Relaxed crystal structures

CuZnGaSe3 (Cm), relaxed in r2SCANh:
{"group": "Cm", "cell": {"a": 13.15, "b": 3.965, "c": 5.634, "beta": 115.38}, "sites": [["Cu", "2a", 0, 0, 0], ["Zn", "2a", 0.3357, 0, 0.3419], ["Ga", "2a", 0.6634, 0, 0.684], ["Se", "2a", 0.1641, 0, 0.4238], ["Se", "2a", 0.4999, 0, 0.7611], ["Se", "2a", 0.8337, 0, 0.0848]]}

MgZnSe2 (I-42d), relaxed in r2SCANh:
{"group": "I-42d", "cell": {"a": 5.815, "c": 11.554}, "sites": [["Mg", "4a", 0, 0, 0], ["Zn", "4b", 0, 0, 0.5], ["Se", "8d", 0.2652, 0.25, 0.125]]}

ZnBeSe2 (I-42d), relaxed in r2SCANh:
{"group": "I-42d", "cell": {"a": 5.439, "c": 10.71}, "sites": [["Be", "4a", 0, 0, 0], ["Zn", "4b", 0, 0, 0.5], ["Se", "8d", 0.218, 0.25, 0.125]]}

MgZnBe2Se4 (I-4), relaxed in r2SCANh:
{"group": "I-4", "cell": {"a": 5.534, "c": 10.741}, "sites": [["Be", "2a", 0, 0, 0], ["Be", "2c", 0, 0.5, 0.25], ["Zn", "2b", 0, 0, 0.5], ["Mg", "2d", 0, 0.5, 0.75], ["Se", "8g", 0.2106, 0.2569, 0.1222]]}

Mg2ZnBeSe4 (I-4), relaxed in r2SCANh:
{"group": "I-4", "cell": {"a": 5.724, "c": 11.171}, "sites": [["Mg", "2a", 0, 0, 0], ["Mg", "2c", 0, 0.5, 0.25], ["Zn", "2b", 0, 0, 0.5], ["Be", "2d", 0, 0.5, 0.75], ["Se", "8g", 0.2808, 0.2343, 0.1317]]}

ZnBe3Se4 (I-42m), relaxed in r2SCANh:
{"group": "I-42m", "cell": {"a": 5.291, "c": 10.527}, "sites": [["Zn", "2a", 0, 0, 0], ["Be", "2b", 0, 0, 0.5], ["Be", "4d", 0, 0.5, 0.25], ["Se", "8i", 0.2655, 0.2655, 0.1312]]}

Mg4ZnSe5 (I-4), relaxed in r2SCANh:
{"group": "I-4", "cell": {"a": 9.301, "c": 5.888}, "sites": [["Zn", "2a", 0, 0, 0], ["Mg", "8g", 0.2024, 0.3992, -0.0013], ["Se", "8g", 0.096, 0.1951, 0.2407], ["Se", "2d", 0, 0.5, 0.75]]}

Li2ZnBe2Se4 (I-42m), relaxed in r2SCANh:
{"group": "I-42m", "cell": {"a": 5.398, "c": 11.347}, "sites": [["Zn", "2a", 0, 0, 0], ["Li", "4c", 0, 0.5, 0], ["Be", "4d", 0, 0.5, 0.25], ["Se", "8i", 0.2529, 0.2529, 0.1386]]}

Li2ZnBe2Se4 (P-4m2), relaxed in r2SCANh:
{"group": "P-4m2", "cell": {"a": 3.849, "c": 11.108}, "sites": [["Li", "1a", 0, 0, 0], ["Li", "1b", 0.5, 0.5, 0], ["Zn", "1d", 0, 0, 0.5], ["Be", "2f", 0.5, 0.5, 0.2576], ["Se", "2g", 0, 0.5, 0.1433], ["Se", "2g", 0, 0.5, 0.634]]}

Mg3ZnBeSe5 (P1), relaxed in r2SCANh:
{"group": "P1", "cell": {"a": 7.042, "b": 6.964, "c": 5.745, "alpha": 65.64, "beta": 65.94, "gamma": 80.81}, "sites": [["Zn", "1a", 0, 0, 0], ["Be", "1a", 0.1869, 0.3946, 0.2093], ["Mg", "1a", 0.3783, 0.7938, 0.4121], ["Mg", "1a", 0.5875, 0.2012, 0.6016], ["Mg", "1a", 0.7966, 0.588, 0.8057], ["Se", "1a", 0.2768, 0.1223, 0.0661], ["Se", "1a", 0.463, 0.4905, 0.243], ["Se", "1a", 0.698, 0.8964, 0.4397], ["Se", "1a", 0.9188, 0.2908, 0.625], ["Se", "1a", 0.0926, 0.677, 0.8986]]}

Mg2ZnBe2Se5 (C2), relaxed in r2SCANh:
{"group": "C2", "cell": {"a": 12.469, "b": 5.588, "c": 8.808, "beta": 135.4}, "sites": [["Zn", "2a", 0, 0, 0], ["Be", "4c", 0.3934, 0.0044, 0.194], ["Mg", "4c", 0.1972, 0.0028, 0.6053], ["Se", "4c", 0.1992, 0.243, 0.075], ["Se", "4c", 0.9193, 0.7315, 0.7137], ["Se", "2b", 0, 0.3064, 0.5]]}

Mg2ZnBe2Se5 (P1), relaxed in r2SCANh:
{"group": "P1", "cell": {"a": 6.891, "b": 6.721, "c": 5.599, "alpha": 65.37, "beta": 66.04, "gamma": 81.46}, "sites": [["Zn", "1a", 0, 0, 0], ["Be", "1a", 0.1916, 0.406, 0.2075], ["Be", "1a", 0.3765, 0.8025, 0.4126], ["Mg", "1a", 0.5741, 0.2029, 0.6117], ["Mg", "1a", 0.7886, 0.6065, 0.8036], ["Se", "1a", 0.2765, 0.102, 0.1053], ["Se", "1a", 0.4538, 0.526, 0.2606], ["Se", "1a", 0.6687, 0.8994, 0.4263], ["Se", "1a", 0.9131, 0.3013, 0.623], ["Se", "1a", 0.1176, 0.6892, 0.8556]]}

MgZn2Be3Se6 (C222), relaxed in r2SCANh:
{"group": "C222", "cell": {"a": 5.525, "b": 16.112, "c": 5.458}, "sites": [["Mg", "2a", 0, 0, 0], ["Zn", "4h", 0, 0.1699, 0.5], ["Be", "4g", 0, 0.3335, 0], ["Be", "2c", 0.5, 0, 0.5], ["Se", "8l", 0.2839, 0.086, 0.2602], ["Se", "4k", 0.25, 0.25, 0.786]]}

MgZnBe2Se4 (I-42m), relaxed in r2SCANh:
{"group": "I-42m", "cell": {"a": 5.441, "c": 11.177}, "sites": [["Zn", "2a", 0, 0, 0], ["Mg", "2b", 0, 0, 0.5], ["Be", "4d", 0, 0.5, 0.25], ["Se", "8i", 0.2431, 0.2431, 0.1407]]}

MgZnBe2Se4 (Pm), relaxed in r2SCANh:
{"group": "Pm", "cell": {"a": 6.785, "b": 3.842, "c": 6.336, "beta": 90.09}, "sites": [["Be", "1a", 0, 0, 0], ["Be", "1a", 0.318, 0, 0.5036], ["Mg", "1b", 0.4892, 0.5, 0.0035], ["Zn", "1b", 0.835, 0.5, 0.5048], ["Se", "1a", 0.0135, 0, 0.358], ["Se", "1a", 0.2959, 0, 0.8548], ["Se", "1b", 0.4801, 0.5, 0.406], ["Se", "1b", 0.8491, 0.5, 0.8923]]}
